Relaxed point defects in Mg6NbSb2N9 (C2/m)

Each is one defect in a periodic cell, named by the atoms that it adds and removes. Nearby atoms may have rearranged, and its site needn't be the most stable one. Unless it was free, the lattice is the bulk crystal's, which may come from another functional.

Nb in place of one N atom (Mg24N35Nb5Sb8, charge -2), loosely relaxed in r2SCAN+rVV10:
72
Lattice="0 -9.2996 0 6.2511 -4.6498 5.0783 -3.5964 0 10.1512" pbc="T T T"
N 0.879 -7.726 1.296
N 1.007 -4.6 1.299
N 0.845 -1.596 1.355
Mg 1.791 -9.288 2.548
Nb -0.893 -7.897 2.538
Sb 1.764 -6.233 2.53
Sb 1.773 -3.11 2.571
N 2.71 -7.7 3.731
N 0.035 -6.338 3.654
N 2.644 -4.693 3.685
N -0.039 -9.26 3.85
N 2.722 -10.996 3.851
N 0.144 -3.15 3.921
Mg 0.245 -5.016 4.973
Mg 4.224 -12.06 5.052
Mg 0.744 -10.628 5.077
Mg 3.589 -9.223 5.121
Mg 0.858 -7.752 5.062
Mg 6.197 -7.747 5.116
Mg 3.566 -6.149 5.071
Nb 2.065 -3.639 5.544
N 4.255 -4.513 6.298
N 4.612 -10.706 6.389
N 1.809 -9.166 6.38
N -0.947 -7.688 6.419
N 4.39 -7.664 6.377
N 1.655 -6.047 6.376
N -1.094 -4.767 6.396
N -1.042 -1.522 6.351
Sb 2.73 -10.923 7.444
Nb -2.661 -7.905 7.536
Nb 5.345 -5.983 7.542
Sb 0.143 -3.126 7.532
Mg 0.027 -9.297 7.637
Mg 5.353 -9.254 7.581
Sb 2.695 -7.731 7.598
Nb -2.594 -1.656 7.587
Sb -0.07 -6.177 7.66
Mg 2.672 -4.713 7.898
N 0.883 -10.888 8.822
N -1.879 -9.312 8.836
N 3.463 -9.327 8.787
N 0.911 -7.675 8.806
N 3.634 -6.275 8.843
N -1.688 -3.047 8.771
N 3.64 -12.376 8.877
N -1.747 -6.233 8.855
N 0.814 -4.688 8.938
Mg -0.895 -10.829 10.132
Mg 1.744 -9.318 10.114
Mg 4.434 -7.777 10.134
Mg -0.891 -4.618 10.14
Mg 1.747 -3.094 10.132
Mg -3.55 -0.02 10.105
Mg 4.449 -13.927 10.159
Mg 4.218 -10.883 10.169
Mg -0.941 -7.763 10.159
Mg 1.75 -6.186 10.185
Mg -3.423 -6.083 10.151
N 2.705 -4.616 11.447
N 2.567 -10.901 11.466
N 0.021 -9.299 11.502
N 2.601 -7.684 11.482
N -0.045 -6.271 11.502
N -0.073 -3.023 11.523
Sb 0.9 -10.844 12.649
Mg 3.524 -9.351 12.693
Sb 0.873 -7.721 12.71
Mg 0.891 -4.661 12.7
N 1.939 -12.304 13.841
N 1.697 -9.283 13.888
N 1.807 -6.256 13.917

Nb in place of one N atom (Mg24N35Nb5Sb8, charge +3, atomic moments summing to 0.8 μB), loosely relaxed in r2SCAN+rVV10:
72
Lattice="0 -9.2996 0 6.2511 -4.6498 5.0783 -3.5964 0 10.1512" pbc="T T T"
Mg -0.005 -9.225 0.065
N 0.938 -4.639 1.339
N 0.837 -1.593 1.318
N 0.808 -7.67 1.356
Mg -0.873 -4.679 2.47
Sb 1.845 -3.135 2.547
Nb -0.809 -1.526 2.463
Mg 1.817 -9.28 2.563
Nb -0.88 -7.786 2.563
Sb 1.765 -6.203 2.595
N 2.72 -10.917 3.726
N 2.77 -7.699 3.707
N 0.175 -3.013 3.653
N -0.098 -9.285 3.779
N 0.049 -6.223 3.798
N 2.672 -4.66 3.784
Mg -1.102 -3.578 4.911
Mg 0.916 -10.822 5.029
Mg 3.592 -12.409 5.088
Mg 6.218 -10.824 5.106
Mg -1.787 -9.263 5.088
Mg 3.56 -9.289 5.069
Mg 0.858 -7.785 5.099
Mg 6.174 -7.831 5.113
Mg 3.623 -6.208 5.065
Mg 1.116 -4.788 5.145
N -1.115 -1.806 6.302
N 4.381 -10.873 6.442
N 1.816 -9.303 6.445
N -0.933 -7.739 6.442
N 4.418 -7.699 6.438
N -0.817 -4.758 6.448
N 4.559 -4.62 6.432
N 1.713 -3.051 6.406
N 1.764 -6.287 6.464
Sb 2.647 -10.894 7.58
Mg -0.044 -9.319 7.595
Sb 2.695 -7.755 7.603
Sb -0.007 -6.246 7.639
Mg 2.67 -4.632 7.646
Sb -0.075 -3.097 7.578
Mg -2.7 -4.78 7.687
Nb -2.766 -1.479 7.92
N 3.564 -12.3 8.841
N 0.845 -10.904 8.755
N -1.768 -6.294 8.821
N 3.606 -6.175 8.788
N 0.726 -4.555 8.773
N -1.849 -3.087 8.8
N -1.859 -9.262 8.873
N 3.505 -9.136 9.017
N 1.03 -7.609 8.973
Mg 1.772 -12.381 10.126
Mg 1.617 -9.492 10.082
Mg -1.111 -4.58 10.11
Mg 4.429 -10.878 10.184
Mg -0.943 -10.827 10.212
Mg -0.98 -7.769 10.206
Mg 1.153 -5.725 10.224
Nb 3.096 -7.108 10.48
N 2.709 -4.815 11.433
N 2.597 -10.919 11.477
N -0.014 -9.339 11.451
N -0.194 -6.214 11.533
N -0.041 -3.056 11.482
Sb 0.93 -7.75 12.575
Nb 3.525 -12.438 12.717
Sb 0.861 -10.845 12.697
Mg 0.846 -4.647 12.766
N 1.824 -12.345 13.905
N 1.696 -9.329 13.913
N 1.801 -6.206 14.02

Nb in place of one N atom (Mg24N35Nb5Sb8, charge +1, atomic moments summing to 0.8 μB), loosely relaxed in r2SCAN+rVV10:
72
Lattice="0 -9.2996 0 6.2511 -4.6498 5.0783 -3.5964 0 10.1512" pbc="T T T"
N 0.888 -7.695 1.264
N 0.993 -4.646 1.348
N 0.87 -1.614 1.33
Mg 1.772 -9.258 2.473
Sb 1.777 -6.256 2.48
Sb 1.788 -3.099 2.56
N 0 -6.347 3.627
N -0.153 -9.202 3.678
N 2.698 -7.673 3.74
N 0.026 -2.984 3.727
N 2.615 -10.923 3.854
N 2.519 -4.592 3.919
Mg 0.879 -10.198 4.924
Mg 3.794 -12.419 4.998
Mg 3.624 -6.173 5.049
Mg 0.835 -5.353 5
Mg 3.616 -9.265 5.105
Mg 0.835 -7.778 5.06
Nb 1.031 -3.132 5.586
N 4.475 -10.874 6.349
N -0.751 -4.721 6.264
N 4.573 -4.656 6.335
N -0.899 -1.619 6.337
N 1.817 -9.16 6.391
N -0.939 -7.677 6.384
N 4.44 -7.695 6.398
N 1.798 -6.271 6.47
Nb 5.275 -12.399 7.532
Sb 2.593 -10.91 7.483
Nb 5.337 -6.193 7.515
Nb -2.6 -1.492 7.492
Mg 5.347 -9.319 7.587
Sb 2.683 -7.76 7.638
Nb -2.618 -7.739 7.584
Mg -2.66 -4.635 7.595
Mg 0.013 -9.286 7.659
Sb 0.003 -6.184 7.655
Mg 2.691 -4.706 7.686
Sb 0.009 -3.078 7.957
N 3.602 -12.358 8.795
N 3.464 -9.359 8.756
N -1.876 -9.305 8.808
N 0.9 -7.683 8.829
N 3.623 -6.288 8.822
N -1.735 -6.24 8.82
N -1.76 -3.079 8.879
N 0.889 -10.831 8.972
N 0.868 -4.704 8.976
Mg 4.382 -10.824 10.11
Mg -3.549 -9.307 10.098
Mg 4.442 -7.806 10.147
Mg -3.55 -6.167 10.128
Mg 4.424 -4.637 10.082
Mg -3.556 -3.116 10.118
Mg 1.835 -12.407 10.208
Mg -0.937 -10.792 10.212
Mg 1.767 -9.316 10.178
Mg -0.908 -7.78 10.151
Mg 1.795 -6.207 10.172
Mg -0.893 -4.693 10.208
N 2.64 -10.898 11.501
N 0.038 -9.294 11.535
N 2.645 -7.711 11.481
N -0.036 -6.24 11.533
N 2.778 -4.651 11.463
N -0.045 -3.037 11.571
Sb 0.908 -10.84 12.701
Sb 0.91 -7.731 12.706
Mg 0.93 -4.653 12.698
N 1.842 -12.322 13.875
N 1.71 -9.299 13.909
N 1.838 -6.264 13.872

Nb in place of one N atom (Mg24N35Nb5Sb8, charge +5, atomic moments summing to 0.9 μB), loosely relaxed in r2SCAN+rVV10:
72
Lattice="0 -9.2996 0 6.2511 -4.6498 5.0783 -3.5964 0 10.1512" pbc="T T T"
Mg -0.014 -9.201 0.066
N 0.949 -4.635 1.342
N 0.836 -1.57 1.302
N 0.8 -7.663 1.366
Nb -0.765 -1.525 2.434
Mg -0.861 -4.676 2.459
Mg 1.823 -9.274 2.564
Nb -0.881 -7.792 2.55
Sb 1.769 -6.204 2.597
Sb 1.857 -3.145 2.555
N 0.166 -2.988 3.628
N 2.715 -10.917 3.726
N 2.763 -7.702 3.717
N -0.121 -9.283 3.783
N 0.037 -6.193 3.808
N 2.686 -4.665 3.777
Mg -0.969 -3.683 4.944
Mg 0.927 -10.817 4.988
Mg 6.207 -10.806 5.127
Mg 3.558 -9.302 5.057
Mg -1.807 -9.187 5.103
Mg 0.84 -7.784 5.082
Mg 6.207 -7.839 5.095
Mg 3.636 -6.212 5.059
Mg 3.609 -3.12 5.062
Mg 1.177 -4.842 5.153
N -1.25 -1.913 6.261
N 4.359 -10.864 6.447
N 1.804 -9.331 6.442
N 4.548 -4.608 6.43
N 1.644 -3.075 6.377
N -0.934 -7.748 6.462
N 4.408 -7.695 6.471
N 1.77 -6.309 6.465
N -0.827 -4.796 6.502
Sb 2.604 -10.965 7.525
Sb 2.663 -7.797 7.545
Mg -0.034 -9.288 7.631
Sb 0.012 -6.251 7.649
Mg 2.649 -4.613 7.623
Sb -0.112 -3.129 7.613
Nb -2.717 -7.658 7.679
Mg -2.701 -4.723 7.7
Nb -2.783 -1.411 7.915
N 0.835 -10.907 8.73
N 3.539 -12.274 8.84
N -1.778 -6.297 8.844
N 3.567 -6.056 8.78
N 0.726 -4.579 8.798
N -1.852 -3.063 8.806
N -1.861 -9.289 8.872
N 1.038 -7.618 8.968
N 3.505 -8.993 9.169
Mg 1.598 -9.526 10.079
Mg -1.082 -4.578 10.132
Mg 1.762 -3.107 10.133
Mg 4.427 -10.882 10.186
Mg -0.979 -7.783 10.237
Mg 1.192 -5.763 10.246
Mg -0.948 -1.542 10.214
Nb 3.231 -7.118 10.272
N 0.009 -9.335 11.449
N 2.692 -4.855 11.442
N 2.604 -10.93 11.487
N -0.181 -6.232 11.534
N -0.034 -3.044 11.488
Sb 0.922 -7.752 12.594
Sb 0.85 -10.842 12.707
Mg 0.855 -4.64 12.748
N 1.828 -12.345 13.911
N 1.699 -9.324 13.91
N 1.808 -6.224 14.005

Nb in place of one N atom (Mg24N35Nb5Sb8, charge +7, atomic moments summing to 0.6 μB), loosely relaxed in r2SCAN+rVV10:
72
Lattice="0 -9.2996 0 6.2511 -4.6498 5.0783 -3.5964 0 10.1512" pbc="T T T"
N 0.974 -4.61 1.312
N 0.834 -1.568 1.306
N 0.793 -7.635 1.38
Nb -0.774 -1.559 2.443
Mg 1.764 -9.27 2.584
Sb 1.719 -6.163 2.599
Sb 1.827 -3.117 2.567
N 2.695 -10.903 3.715
N 0.079 -2.945 3.716
N -0.122 -9.235 3.773
N 2.656 -7.677 3.778
N -0.016 -6.106 3.796
N 2.678 -4.648 3.753
Mg -0.851 -4.418 4.53
Mg 3.621 -12.387 5.054
Mg 0.865 -10.807 5.051
Mg 6.204 -10.821 5.116
Mg 3.479 -9.309 5.071
Mg -1.8 -9.108 5.091
Mg 6.244 -7.816 5.073
Mg 0.835 -7.729 5.082
Mg 3.618 -6.199 5.102
Mg 6.217 -13.825 5.17
Mg 1.338 -4.718 5.256
N 4.34 -10.867 6.396
N 4.531 -4.603 6.438
N 1.688 -3.058 6.414
N -1.007 -1.663 6.361
N 1.81 -9.306 6.457
N -1.002 -7.707 6.461
N 4.384 -7.669 6.46
N 1.764 -6.279 6.472
N -0.898 -4.672 6.474
Mg 5.357 -9.34 7.257
Sb 2.612 -10.929 7.54
Nb 5.346 -12.475 7.63
Mg -0.03 -9.281 7.614
Sb 2.633 -7.777 7.601
Sb -0.007 -6.205 7.598
Sb -0.062 -3.11 7.606
Mg -2.716 -4.678 7.692
Mg 2.664 -4.611 7.678
Nb -2.671 -7.586 7.777
Nb -2.766 -1.391 7.965
N 3.516 -12.299 8.841
N 0.856 -10.898 8.767
N 3.588 -6.104 8.812
N 0.725 -4.616 8.814
N -1.828 -3.036 8.772
N -1.895 -9.254 8.915
N 0.912 -7.637 8.861
N -1.811 -6.242 8.882
N 3.459 -8.972 9.18
Mg 1.606 -9.425 10.08
Mg 1.305 -6 10.136
Mg -1.003 -4.568 10.146
Mg 1.679 -3.103 10.114
Mg -0.918 -10.823 10.218
Mg 4.214 -11.016 10.269
Mg -0.967 -7.778 10.254
Nb 3.811 -7.111 10.361
N 2.761 -5.229 11.34
N 2.573 -10.958 11.52
N 0.043 -9.28 11.482
N -0.127 -6.275 11.55
N -0.048 -3.04 11.486
Sb 0.843 -10.857 12.695
Mg 0.838 -4.668 12.698
Sb 0.743 -7.758 12.757
N 1.811 -12.367 13.892
N 1.674 -9.28 13.886
N 1.77 -6.281 13.964

Nb in place of one N atom (Mg24N35Nb5Sb8, charge -1, atomic moments summing to 0.8 μB), loosely relaxed in r2SCAN+rVV10:
72
Lattice="0 -9.2996 0 6.2511 -4.6498 5.0783 -3.5964 0 10.1512" pbc="T T T"
N 0.869 -7.718 1.294
N 1.006 -4.599 1.306
N 0.834 -1.596 1.361
Mg 1.778 -9.277 2.542
Sb 1.752 -6.239 2.527
Sb 1.768 -3.106 2.568
N 2.709 -7.698 3.732
N 0.027 -6.335 3.663
N 2.645 -4.705 3.694
N -0.032 -9.255 3.841
N 2.719 -11.018 3.868
N 0.164 -3.156 3.947
Mg 0.24 -5.011 4.985
Mg 4.238 -12.051 5.06
Mg 0.756 -10.632 5.052
Mg -1.787 -9.291 5.09
Mg 3.594 -9.224 5.117
Mg 0.857 -7.752 5.058
Mg 6.205 -7.755 5.116
Mg 3.597 -6.173 5.054
Nb 2.117 -3.668 5.529
N 4.298 -4.534 6.256
N 4.604 -10.701 6.402
N 1.804 -9.176 6.368
N -0.95 -7.68 6.411
N 4.392 -7.665 6.381
N 1.67 -6.016 6.386
N -1.094 -4.75 6.409
N -1.006 -1.547 6.366
Sb 2.724 -10.885 7.453
Nb -2.66 -7.905 7.546
Nb 5.335 -5.973 7.546
Sb 0.091 -3.113 7.533
Nb 5.322 -12.528 7.637
Mg 0.023 -9.293 7.633
Mg 5.357 -9.249 7.584
Sb 2.699 -7.73 7.594
Nb -2.616 -1.667 7.595
Sb -0.074 -6.17 7.66
Mg 2.676 -4.736 7.912
N 0.879 -10.886 8.811
N -1.881 -9.305 8.831
N 3.459 -9.323 8.788
N 0.922 -7.664 8.791
N 3.648 -6.283 8.844
N -1.707 -3.044 8.787
N 3.62 -12.382 8.861
N -1.744 -6.229 8.855
N 0.823 -4.674 8.921
Mg -0.899 -10.821 10.133
Mg -3.556 -9.309 10.108
Mg 1.74 -9.317 10.115
Mg 4.431 -7.78 10.139
Mg -3.415 -6.078 10.15
Mg -0.887 -4.619 10.143
Mg 1.738 -3.092 10.13
Mg 4.209 -10.881 10.176
Mg -0.952 -7.761 10.157
Mg 1.747 -6.187 10.192
N 2.725 -4.628 11.445
N 2.563 -10.901 11.457
N 0.013 -9.302 11.501
N 2.601 -7.687 11.481
N -0.049 -6.271 11.504
N -0.077 -3.024 11.529
Sb 0.905 -10.846 12.645
Mg 3.515 -9.36 12.694
Sb 0.867 -7.73 12.701
Mg 0.891 -4.66 12.695
N 1.934 -12.302 13.832
N 1.69 -9.286 13.884
N 1.825 -6.262 13.904

Nb in place of one Mg atom (Mg23N36Nb5Sb8, charge +2, atomic moments summing to 0.8 μB), loosely relaxed in r2SCAN+rVV10:
72
Lattice="0 -9.2996 0 6.2511 -4.6498 5.0783 -3.5964 0 10.1512" pbc="T T T"
Nb 0 -9.298 -0.001
N 0.837 -7.719 1.279
N 0.976 -4.642 1.32
N 0.826 -1.546 1.251
Sb 1.8 -3.107 2.548
Mg 1.792 -9.301 2.555
Sb 1.798 -6.188 2.554
N 2.703 -10.915 3.725
N -0.091 -9.299 3.75
N 2.706 -7.691 3.72
N 0.051 -6.261 3.726
N 0.054 -3.038 3.717
N 2.623 -4.651 3.753
Mg 0.869 -10.821 5.087
Mg 3.568 -9.305 5.105
Mg 0.877 -7.783 5.074
Mg 6.245 -7.803 5.082
Mg 3.552 -6.201 5.086
Mg -1.792 -6.143 5.06
Mg 0.899 -4.656 5.065
Mg -1.804 -3.159 5.09
Mg 3.54 -3.118 5.082
Mg -1.797 -0.003 5.075
N 4.406 -10.919 6.402
N 1.821 -9.304 6.392
N -0.955 -7.694 6.398
N 4.411 -7.71 6.41
N 1.746 -6.263 6.425
N -0.821 -4.654 6.395
N 4.546 -4.682 6.364
N 1.748 -3.043 6.421
N -0.953 -1.621 6.399
Nb -2.634 -7.741 7.523
Nb 5.331 -12.396 7.649
Sb 2.663 -10.852 7.604
Mg 0.002 -9.308 7.614
Mg 5.346 -9.303 7.598
Sb 2.657 -7.766 7.59
Sb -0.001 -6.185 7.638
Mg -2.691 -4.65 7.629
Mg 2.653 -4.645 7.614
Sb -0.008 -3.099 7.624
Nb -2.677 -1.556 7.581
Nb 5.291 -6.211 7.703
N 3.609 -12.332 8.829
N 0.907 -10.909 8.807
N 3.476 -9.298 8.833
N 0.909 -7.689 8.803
N 3.611 -6.259 8.829
N -1.756 -6.242 8.817
N 0.834 -4.648 8.836
N -1.751 -3.033 8.826
N -1.89 -9.27 8.864
Mg -0.886 -10.835 10.146
Mg -0.896 -7.75 10.142
Mg -3.59 -6.148 10.146
Mg -0.912 -4.647 10.122
Mg 1.786 -3.132 10.141
Mg 1.756 -9.296 10.162
Mg 1.779 -6.17 10.154
N 2.601 -10.914 11.511
N 0.032 -9.302 11.475
N 2.604 -7.692 11.502
N -0.051 -6.262 11.507
N 2.747 -4.653 11.478
N -0.048 -3.038 11.503
Sb 0.855 -10.845 12.679
Sb 0.857 -7.764 12.673
Mg 0.863 -4.652 12.672
N 1.679 -9.311 13.907
N 1.817 -6.233 13.948
N 1.829 -12.406 13.977

Sb in place of one Mg atom (Mg23N36Nb4Sb9, charge +2, atomic moments summing to 0.8 μB), loosely relaxed in r2SCAN+rVV10:
72
Lattice="0 -9.2996 0 6.2511 -4.6498 5.0783 -3.5964 0 10.1512" pbc="T T T"
N 0.931 -7.751 1.342
N 0.969 -4.647 1.3
N 0.937 -1.538 1.343
Sb 1.772 -9.294 2.526
Sb 1.777 -6.174 2.535
Mg -0.897 -4.643 2.542
Sb 1.776 -3.125 2.54
N 2.7 -10.849 3.705
N 0.056 -9.291 3.739
N 2.699 -7.751 3.707
N 0.051 -6.257 3.721
N 0.058 -3.043 3.729
N 2.628 -4.656 3.763
Mg -1.77 -9.314 5.082
Mg 3.612 -9.299 5.138
Mg 0.842 -7.748 5.103
Mg 3.588 -6.166 5.089
Mg 0.884 -4.654 5.057
Mg 3.591 -3.142 5.083
Mg 0.844 -1.55 5.104
N 4.422 -10.909 6.397
N 1.821 -9.302 6.389
N -0.964 -7.682 6.394
N 4.408 -7.704 6.402
N 1.745 -6.261 6.419
N -0.822 -4.65 6.398
N 4.562 -4.649 6.377
N 1.758 -3.037 6.427
N -0.957 -1.621 6.397
Nb 5.212 -12.387 7.647
Sb 2.634 -10.832 7.6
Mg -0.018 -9.301 7.611
Nb -2.665 -7.783 7.597
Sb 2.641 -7.762 7.6
Sb -0.015 -6.195 7.625
Nb 5.233 -6.195 7.634
Mg -2.689 -4.653 7.614
Mg 2.641 -4.659 7.607
Sb -0.015 -3.107 7.624
Nb -2.674 -1.533 7.599
N 3.61 -12.348 8.85
N 0.896 -10.912 8.811
N -1.906 -9.296 8.822
N 3.472 -9.313 8.817
N 0.89 -7.696 8.808
N 3.599 -6.266 8.843
N -1.759 -6.248 8.815
N 0.832 -4.653 8.831
N -1.757 -3.048 8.819
Mg -0.903 -7.738 10.111
Mg -3.576 -6.175 10.139
Mg 1.788 -6.173 10.146
Mg -0.903 -4.65 10.121
Mg -3.585 -3.127 10.148
Mg -0.904 -1.559 10.115
Mg 4.441 -10.794 10.17
Mg 1.775 -9.301 10.157
Mg 4.446 -7.802 10.163
Mg 1.788 -3.133 10.15
N 2.605 -10.893 11.466
N -0.02 -9.296 11.509
N 2.608 -7.709 11.468
N -0.048 -6.261 11.516
N 2.768 -4.653 11.472
N -0.052 -3.039 11.519
Sb 0.93 -10.883 12.688
Sb 0.926 -7.72 12.686
Mg 0.879 -4.651 12.697
N 1.803 -12.329 13.911
N 1.681 -9.3 13.891
N 1.809 -6.274 13.911
Mg 2.621 -4.646 15.189

Mg in place of one Sb atom (Mg61N90Nb10Sb19, charge -3), relaxed in r2SCAN+rVV10:
180
Lattice="9.8474 -4.6498 -5.0728 -4.4529 -4.6498 -10.1539 3.5964 9.2996 -10.1512" pbc="T T T"
Mg 8.988 0.005 -25.365
Nb 8.087 -1.466 -22.871
N 3.636 3.03 -21.652
N 6.332 -1.623 -21.627
N 8.864 0.001 -21.611
N 6.321 1.611 -21.629
Mg 7.207 -3.126 -20.321
Mg 4.532 -1.538 -20.303
Mg 7.186 0.016 -20.294
Mg 4.511 1.525 -20.291
Mg 9.884 1.529 -20.304
Mg 1.814 3.121 -20.277
N 5.353 -3.053 -18.965
N 8.041 -1.623 -18.966
N 5.493 -0.013 -18.985
N 8.044 1.609 -18.966
N -0.03 3.022 -18.968
N 5.359 3.036 -18.971
N 2.72 4.592 -19.033
N 2.692 1.589 -18.931
N 10.734 3.048 -18.94
Mg 6.291 -4.651 -17.765
Sb 3.608 -3.101 -17.768
Nb 6.293 -1.526 -17.762
Mg 3.597 0.001 -17.759
Mg 8.962 0.007 -17.767
Sb 8.965 3.089 -17.759
Sb 3.581 3.186 -17.778
Mg 0.97 4.679 -17.762
Sb 0.919 1.551 -17.74
Nb 6.24 1.552 -17.728
Mg 6.244 4.634 -17.733
N 1.859 -3.049 -16.563
N 4.549 1.579 -16.557
N 9.891 1.601 -16.561
N 1.826 3.034 -16.554
N 4.427 -4.657 -16.545
N 7.231 -3.059 -16.549
N 4.547 -1.625 -16.549
N 1.772 -0.012 -16.536
N 7.091 -0.018 -16.529
N -0.815 1.591 -16.549
N 7.231 3.029 -16.549
N 4.45 4.574 -16.504
Mg 0.023 0.001 -15.252
Mg 2.704 4.69 -15.266
Mg 5.335 6.123 -15.26
Mg 5.404 -6.164 -15.216
Mg 2.697 -4.658 -15.21
Mg 5.395 -3.139 -15.215
Mg 2.732 -1.532 -15.224
Mg 8.058 -1.537 -15.215
Mg 5.396 -0.013 -15.214
Mg 10.759 -0.006 -15.19
Mg 2.727 1.529 -15.234
Mg 8.056 1.518 -15.216
Mg 0.006 3.115 -15.235
Mg 5.361 3.138 -15.231
Mg 10.771 3.112 -15.225
Mg 8.074 4.649 -15.241
N 6.22 -7.693 -13.9
N 3.55 -6.257 -13.89
N 0.968 -4.653 -13.895
N 6.341 -4.652 -13.874
N 3.552 -3.055 -13.89
N 8.939 -3.033 -13.878
N 0.897 -1.61 -13.873
N 6.241 -1.62 -13.889
N -1.686 -0.005 -13.893
N 3.701 -0.005 -13.908
N 9.009 0.004 -13.898
N 0.892 1.604 -13.874
N 6.236 1.614 -13.89
N 11.593 1.592 -13.894
N 3.545 3.033 -13.876
N 8.931 3.042 -13.879
N 0.969 4.639 -13.895
N 6.361 4.643 -13.883
N 11.729 4.627 -13.92
N 3.55 6.243 -13.89
Sb 1.801 -6.211 -12.687
Sb 7.279 -6.236 -12.691
Mg -0.872 -4.656 -12.679
Mg 4.497 -4.635 -12.685
Sb 1.813 -3.103 -12.685
Sb 7.184 -3.107 -12.673
Sb -0.868 -1.553 -12.67
Sb 9.887 -1.561 -12.705
Nb 4.496 -1.528 -12.663
Mg 1.812 -0.005 -12.674
Mg 7.183 -0.009 -12.682
Sb -0.874 1.548 -12.671
Nb 4.482 1.546 -12.676
Sb 9.87 1.553 -12.694
Sb 1.802 3.095 -12.694
Sb 7.178 3.088 -12.674
Mg 4.487 4.646 -12.678
Mg 9.869 4.652 -12.677
Sb 1.803 6.2 -12.698
Sb 7.171 6.195 -12.674
Nb 4.546 -7.673 -12.641
N 5.4 -6.242 -11.479
N -2.771 -4.654 -11.469
N 2.615 -4.654 -11.473
N 8.022 -4.642 -11.455
N 5.438 -3.055 -11.474
N 0.046 -3.044 -11.49
N -2.624 -1.605 -11.487
N 2.749 -1.618 -11.485
N 8.102 -1.611 -11.491
N -0.028 0.002 -11.477
N 5.29 -0.009 -11.453
N 10.67 -0.001 -11.464
N 2.741 1.608 -11.471
N 8.092 1.601 -11.487
N 0.04 3.039 -11.492
N 5.431 3.039 -11.474
N 2.622 4.646 -11.478
N 8.014 4.639 -11.463
N 5.432 6.241 -11.471
N 2.74 7.674 -11.48
Mg 6.29 -4.661 -10.161
Mg 6.277 4.648 -10.153
Mg 3.564 -6.171 -10.119
Mg 0.883 -4.622 -10.086
Mg -1.738 -3.13 -10.084
Mg 3.607 -3.115 -10.121
Mg 8.992 -3.129 -10.147
Mg 0.867 -1.545 -10.099
Mg 6.259 -1.538 -10.128
Mg -1.76 -0.026 -10.14
Mg 3.603 -0.044 -10.102
Mg 8.962 -0.009 -10.129
Mg 0.942 1.529 -10.13
Mg 6.249 1.523 -10.132
Mg 3.565 3.112 -10.108
Mg 3.584 6.16 -10.139
N 1.83 -3.057 -8.853
N -0.932 -1.546 -8.858
N 4.563 -4.666 -8.818
N 7.159 -3.054 -8.799
N 4.504 -1.61 -8.823
N 9.805 -1.603 -8.815
N 1.891 -0.003 -8.829
N 7.232 0.001 -8.822
N 4.448 1.615 -8.816
N 7.14 3.034 -8.798
N 1.748 3.065 -8.829
N 4.566 4.645 -8.821
Mg 8.054 -4.654 -7.606
Mg -0.042 -3.133 -7.613
Sb 5.359 -3.076 -7.617
Nb 2.503 -1.706 -7.615
Sb 8.063 -1.56 -7.617
Mg 0.002 -0.04 -7.629
Mg 5.359 -0.031 -7.616
Sb 5.362 3.085 -7.59
Mg 2.695 4.638 -7.608
Nb 2.717 1.41 -7.55
N 6.204 -4.649 -6.395
N 3.625 -3.058 -6.397
N -1.836 -3.038 -6.363
N 9 -3.036 -6.395
N 0.99 -1.563 -6.368
N 6.311 -1.616 -6.401
N 3.54 0.049 -6.355
N 0.954 1.616 -6.402
N 3.641 3.062 -6.39
Mg 7.178 -3.136 -5.065
Mg -0.854 -1.567 -5.125
Mg 4.444 -1.525 -5.086
Mg 1.806 -0.02 -5.075
Mg 4.47 1.538 -5.063
Mg 1.808 3.126 -5.08
N 0.106 -0.007 -3.752
N 5.338 -3.047 -3.731
N 2.638 -1.629 -3.735
N 2.652 1.616 -3.73
Nb 0.892 -1.533 -2.549
Nb 0.912 1.532 -2.508
